Relaxed crystal structures

NaAgAl2O4 (Pc), relaxed in r2SCAN+rVV10:
{"group": "Pn", "cell": {"a": 6.949, "b": 5.404, "c": 5.285, "beta": 89.91}, "sites": [["Al", "2a", 0.125, 0.8121, 0], ["Al", "2a", 0.3748, 0.3122, 0.0009], ["Na", "2a", 0.1243, 0.1824, 0.4898], ["Ag", "2a", 0.377, 0.6926, 0.4943], ["O", "2a", 0.1762, 0.1239, 0.9244], ["O", "2a", 0.3274, 0.6255, 0.9334], ["O", "2a", 0.075, 0.7885, 0.3261], ["O", "2a", 0.4225, 0.2777, 0.3251]]}

Na2GaAlO4 (Pc), relaxed in r2SCAN+rVV10:
{"group": "Pn", "cell": {"a": 7.093, "b": 5.424, "c": 5.216, "beta": 90.1}, "sites": [["Al", "2a", 0.125, 0.8134, 0], ["Ga", "2a", 0.3731, 0.3135, -0.001], ["Na", "2a", 0.1221, 0.1837, 0.4819], ["Na", "2a", 0.377, 0.6858, 0.4833], ["O", "2a", 0.1633, 0.1268, 0.9219], ["O", "2a", 0.3285, 0.6412, 0.9221], ["O", "2a", 0.0872, 0.7869, 0.3329], ["O", "2a", 0.4182, 0.2872, 0.3465]]}

AgAl(CO3)(OH)2 (Imma), relaxed in r2SCAN+rVV10:
{"group": "Imma", "cell": {"a": 6.59, "b": 5.667, "c": 10.582}, "sites": [["Ag", "4d", 0.25, 0.25, 0.75], ["Al", "4b", 0, 0, 0.5], ["C", "4e", 0, 0.25, 0.2579], ["O", "4e", 0, 0.25, 0.1396], ["O", "8h", 0, 0.0528, 0.3213], ["O", "8i", 0.1854, 0.25, 0.5241], ["H", "8i", 0.3056, 0.25, 0.4694]]}

AgAl(NH3)F4 (P21), relaxed in r2SCAN+rVV10:
{"group": "P2_1", "cell": {"a": 5.112, "b": 5.046, "c": 7.481, "beta": 96.35}, "sites": [["Al", "2a", 0.2525, 0, 0.0078], ["F", "2a", 0.3067, 0.0166, 0.2415], ["F", "2a", 0.2248, 0.9882, 0.7654], ["F", "2a", 0.5467, 0.2015, 0.9909], ["F", "2a", 0.0421, 0.294, 0.9932], ["Ag", "2a", 0.4093, 0.4916, 0.3805], ["N", "2a", 0.1461, 0.4911, 0.5852], ["H", "2a", 0.1743, 0.6503, 0.6688], ["H", "2a", -0.0481, 0.4924, 0.539], ["H", "2a", 0.1727, 0.3292, 0.6664]]}

NaAgAl2(CO3)2(OH)4 (C2/m), relaxed in r2SCAN+rVV10:
{"group": "I2/m", "cell": {"a": 6.697, "b": 5.61, "c": 10.351, "beta": 87.77}, "sites": [["Ag", "2a", 0, 0, 0], ["Na", "2d", 0.5, 0, 0], ["Al", "4e", 0.25, 0.25, 0.25], ["C", "4i", 0.7582, 0, 0.5023], ["O", "4i", 0.746, 0, 0.3817], ["O", "8j", 0.7656, 0.1998, 0.5659], ["O", "4i", 0.9321, 0, 0.7769], ["O", "4i", 0.5663, 0, 0.7739], ["H", "4i", 0.0555, 0, 0.7219], ["H", "4i", 0.4505, 0, 0.7187]]}

NaCaAlH2F4 (P321), relaxed in r2SCAN+rVV10:
{"group": "P321", "cell": {"a": 8.768, "c": 5.026}, "sites": [["Al", "1a", 0, 0, 0], ["Al", "2d", "1/3", "2/3", 0.5045], ["Ca", "3e", 0.3702, 0, 0], ["Na", "3f", 0.7255, 0, 0.5], ["H", "6g", 0.1093, 0.9204, 0.8044], ["F", "6g", 0.4061, 0.5471, 0.7132], ["F", "6g", 0.251, 0.7779, 0.2962]]}

NaSrAlH2F4 (P321), relaxed in r2SCAN+rVV10:
{"group": "P321", "cell": {"a": 8.902, "c": 5.019}, "sites": [["Al", "1a", 0, 0, 0], ["Al", "2d", "1/3", "2/3", 0.4029], ["Sr", "3e", 0.378, 0, 0], ["Na", "3f", 0.7195, 0, 0.5], ["H", "6g", 0.1036, 0.9195, 0.8002], ["F", "6g", 0.4902, 0.6502, 0.5969], ["F", "6g", 0.1788, 0.6875, 0.1852]]}

NaYbAlH2F4 (P321), relaxed in r2SCAN:
{"group": "P321", "cell": {"a": 8.845, "c": 5.092}, "sites": [["Al", "1a", 0, 0, 0], ["Al", "2d", "1/3", "2/3", 0.497], ["Yb", "3e", 0.365, 0, 0], ["Na", "3f", 0.724, 0, 0.5], ["H", "6g", 0.1097, 0.9208, 0.8056], ["F", "6g", 0.4151, 0.5563, 0.7025], ["F", "6g", 0.2435, 0.769, 0.2897]]}

K6Na3Al3H4F14 (Immm), relaxed in r2SCAN:
{"group": "Immm", "cell": {"a": 5.694, "b": 17.084, "c": 8.129}, "sites": [["Al", "2a", 0, 0, 0], ["Al", "4g", 0, 0.3326, 0], ["Na", "2c", 0, 0, 0.5], ["Na", "4h", 0, 0.3347, 0.5], ["K", "4j", 0.5, 0, 0.2534], ["K", "8l", 0, 0.166, 0.2516], ["F", "4i", 0, 0, 0.2274], ["F", "8l", 0, 0.3329, 0.2237], ["H", "8n", 0.2178, 0.0724, 0], ["F", "8n", 0.2246, 0.2577, 0], ["F", "8n", 0.2245, 0.4076, 0]]}

NaSrAlH2F4 (P3), relaxed in r2SCAN+rVV10:
{"group": "P3", "cell": {"a": 8.914, "c": 4.797}, "sites": [["Na", "3d", 0.0003, 0.2883, 0], ["Sr", "3d", 0.3499, 0.3467, 0.5084], ["Al", "1a", 0, 0, 0.3543], ["Al", "1b", "1/3", "2/3", 0.1019], ["Al", "1c", "2/3", "1/3", 0.8939], ["H", "3d", 0.0015, 0.8425, 0.1476], ["H", "3d", 0.0022, 0.1625, 0.5612], ["F", "3d", 0.1583, 0.5104, 0.3211], ["F", "3d", 0.1866, 0.7021, 0.8954], ["F", "3d", 0.4921, 0.3194, 0.0939], ["F", "3d", 0.5035, 0.1658, 0.671]]}

NH4CuAl2(NH3)F8 (P1), relaxed in r2SCAN:
{"group": "P1", "cell": {"a": 5.153, "b": 5.089, "c": 6.985, "alpha": 89.98, "beta": 95.26, "gamma": 90.04}, "sites": [["Al", "1a", 0.25, 0, 0], ["Al", "1a", 0.7504, 0.4998, 0.991], ["F", "1a", 0.3045, -0.0013, 0.2542], ["F", "1a", 0.2021, 1.0022, 0.7452], ["F", "1a", 0.5341, 0.2155, 0.9835], ["F", "1a", 0.0337, 0.2856, 1.0093], ["F", "1a", 0.7331, 0.5036, 0.7382], ["F", "1a", 0.7509, 0.4956, 0.2497], ["F", "1a", 0.4647, 0.7139, -0.0144], ["F", "1a", 0.9658, 0.783, 0.0094], ["Cu", "1a", 0.4419, 0.5002, 0.3692], ["N", "1a", 0.1876, 0.5023, 0.5404], ["H", "1a", 0.1995, 0.6637, 0.6279], ["H", "1a", 0.1977, 0.3416, 0.6286], ["H", "1a", 1.0082, 0.5027, 0.4668], ["N", "1a", 0.7087, 1.0016, 0.5513], ["H", "1a", 0.5522, 1.0006, 0.4468], ["H", "1a", 0.8784, 1.0038, 0.487], ["H", "1a", 0.7035, 0.1673, 0.6358], ["H", "1a", 0.7069, 0.8346, 0.6352]]}

NH4AgAl2(NH3)F8 (P1), relaxed in r2SCAN:
{"group": "P1", "cell": {"a": 5.143, "b": 5.104, "c": 7.497, "alpha": 90.2, "beta": 100.74, "gamma": 90}, "sites": [["Al", "1a", 0.25, 0, 0], ["Al", "1a", 0.7485, 0.5002, 0.9936], ["F", "1a", 0.3722, -0.0059, 0.2361], ["F", "1a", 0.1378, 1.0077, 0.7589], ["F", "1a", 0.518, 0.2222, 0.9658], ["F", "1a", 0.0359, 0.2788, 0.0275], ["F", "1a", 0.736, 0.501, 0.7571], ["F", "1a", 0.7472, 0.4976, 0.2291], ["F", "1a", 0.4622, 0.7232, 0.9632], ["F", "1a", 0.98, 0.7767, 0.023], ["Ag", "1a", 0.3827, 0.4975, 0.343], ["N", "1a", 0.1373, 0.5035, 0.5452], ["H", "1a", 0.1502, 0.6628, 0.6281], ["H", "1a", 0.1481, 0.3463, 0.6292], ["H", "1a", 0.953, 0.5037, 0.4676], ["N", "1a", 0.5908, -0.0017, 0.6115], ["H", "1a", 0.4161, 0.0035, 0.6604], ["H", "1a", 0.5473, -0.0034, 0.4718], ["H", "1a", 0.697, 0.1623, 0.6602], ["H", "1a", 0.69, 0.831, 0.6613]]}

(NH4)3CuAl4(NH3)F16 (P1), relaxed in r2SCAN:
{"group": "P1", "cell": {"a": 7.197, "b": 7.218, "c": 6.534, "alpha": 88.61, "beta": 90.94, "gamma": 90.44}, "sites": [["Al", "1a", 0.125, 0.875, 0], ["Al", "1a", 0.6258, 0.3743, 0.0012], ["Al", "1a", 0.6294, 0.8714, 0.9815], ["Al", "1a", 0.122, 0.3772, 1.0062], ["F", "1a", 0.1402, 0.8718, 0.2717], ["F", "1a", 0.6153, 0.3735, 0.2723], ["F", "1a", 0.1041, 0.8723, 0.7295], ["F", "1a", 0.6418, 0.3833, 0.7304], ["F", "1a", 0.3779, 0.8366, 0.9776], ["F", "1a", 0.8737, 0.3304, 1.0246], ["F", "1a", 0.1634, 0.1269, -0.0047], ["F", "1a", 0.6674, 0.6241, -0.0039], ["F", "1a", 0.6437, 0.8702, 0.7139], ["F", "1a", 0.0958, 0.3935, 0.7351], ["F", "1a", 0.6262, 0.8542, 0.2596], ["F", "1a", 0.1326, 0.3796, 0.2771], ["F", "1a", 0.5868, 0.1206, 0.9926], ["F", "1a", 0.0849, 0.6266, 1.0105], ["F", "1a", 0.8753, 0.9172, 0.0117], ["F", "1a", 0.3739, 0.413, -0.0178], ["Cu", "1a", 0.4754, 0.0172, 0.3921], ["N", "1a", 0.3431, 0.1644, 0.5597], ["H", "1a", 0.4312, 0.2426, 0.646], ["H", "1a", 0.2618, 0.087, 0.6552], ["H", "1a", 0.2601, 0.2499, 0.473], ["N", "1a", 0.8802, 0.6222, 0.495], ["H", "1a", 0.9653, 0.5423, 0.409], ["H", "1a", 0.7965, 0.7001, 0.3992], ["H", "1a", 0.9595, 0.7083, 0.5857], ["H", "1a", 0.7993, 0.538, 0.5877], ["N", "1a", 0.3657, 0.6161, 0.5135], ["H", "1a", 0.4429, 0.5309, 0.4245], ["H", "1a", 0.2865, 0.704, 0.4211], ["H", "1a", 0.4528, 0.6944, 0.6031], ["H", "1a", 0.2793, 0.5374, 0.6056], ["N", "1a", 0.8832, 0.1364, 0.5011], ["H", "1a", 0.971, 0.0618, 0.4131], ["H", "1a", 0.7951, 0.2155, 0.4096], ["H", "1a", 0.9596, 0.2224, 0.5949], ["H", "1a", 0.8052, 0.0471, 0.5905]]}

(NH4)3CuAl4(NH3)F16 (P1), relaxed in r2SCAN+rVV10:
{"group": "P1", "cell": {"a": 5.073, "b": 10.076, "c": 6.527, "alpha": 90.52, "beta": 91.97, "gamma": 90.03}, "sites": [["Al", "1a", 0.25, 0, 0], ["Al", "1a", 0.2518, 0.5057, -0.0155], ["Al", "1a", 0.7529, 0.2524, 0.9688], ["Al", "1a", 0.7511, 0.7525, 0.0021], ["F", "1a", 0.2444, 0.0026, 0.272], ["F", "1a", 0.2391, 0.4944, 0.2552], ["F", "1a", 0.2576, 0.9896, 0.729], ["F", "1a", 0.2643, 0.5224, 0.7144], ["F", "1a", 0.7808, 0.275, 0.2397], ["F", "1a", 0.7142, 0.2343, 0.7051], ["F", "1a", 0.7716, 0.7547, 0.2764], ["F", "1a", 0.7314, 0.7499, 0.7277], ["F", "1a", 0.5465, 0.1058, 1.0105], ["F", "1a", 0.5535, 0.603, 1.0141], ["F", "1a", 0.0459, 0.1496, -0.0194], ["F", "1a", 0.0485, 0.6532, -0.0041], ["F", "1a", 0.4562, 0.3561, 0.9714], ["F", "1a", 0.4537, 0.8516, 1.0134], ["F", "1a", 0.9571, 0.4004, -0.0583], ["F", "1a", 0.9484, 0.9019, -0.0058], ["Cu", "1a", 0.4582, 0.26, 0.3645], ["N", "1a", 0.1896, 0.2482, 0.5438], ["H", "1a", 0.198, 0.327, 0.6423], ["H", "1a", 0.2054, 0.1637, 0.6282], ["H", "1a", 0.0106, 0.2487, 0.4705], ["N", "1a", 0.2584, 0.7544, 0.49], ["H", "1a", 0.42, 0.7553, 0.3996], ["H", "1a", 0.0889, 0.7543, 0.3978], ["H", "1a", 0.262, 0.8378, 0.5833], ["H", "1a", 0.2641, 0.6705, 0.5806], ["N", "1a", 0.7479, 0.9916, 0.498], ["H", "1a", 0.9124, 0.9952, 0.41], ["H", "1a", 0.5791, 0.9916, 0.4052], ["H", "1a", 0.7417, 0.0739, 0.5928], ["H", "1a", 0.753, 0.9069, 0.5856], ["N", "1a", 0.7568, 0.5136, 0.497], ["H", "1a", 0.9217, 0.5063, 0.4094], ["H", "1a", 0.5891, 0.5114, 0.4036], ["H", "1a", 0.7607, 0.6004, 0.583], ["H", "1a", 0.75, 0.4347, 0.5944]]}

NaSrAlH2F4 (P321), relaxed in r2SCAN+rVV10:
{"group": "P321", "cell": {"a": 8.995, "c": 4.598}, "sites": [["Na", "3e", 0.3454, 0, 0], ["Sr", "3f", 0.6698, 0, 0.5], ["Al", "1a", 0, 0, 0], ["Al", "2d", "1/3", "2/3", 0.8505], ["H", "6g", 0.0798, 0.1799, 0.781], ["F", "6g", 0.1639, 0.509, 0.6227], ["F", "6g", 0.173, 0.6801, 0.0648]]}

NaSrAlH2F4 (P3), relaxed in r2SCAN+rVV10:
{"group": "P3", "cell": {"a": 9.024, "c": 4.444}, "sites": [["Na", "3d", 0.0017, 0.3387, 0], ["Sr", "3d", 0.3322, 0.3399, 0.4918], ["Al", "1a", 0, 0, 0.1411], ["Al", "1b", "1/3", "2/3", 0.1679], ["Al", "1c", "2/3", "1/3", 0.8389], ["F", "3d", 0.0341, 0.8524, -0.0762], ["F", "3d", -0.0246, 0.1509, 0.3731], ["H", "3d", 0.1796, 0.5049, 0.4005], ["H", "3d", 0.1638, 0.6518, 0.9647], ["F", "3d", 0.491, 0.3153, 0.0558], ["F", "3d", 0.5086, 0.1609, 0.6095]]}
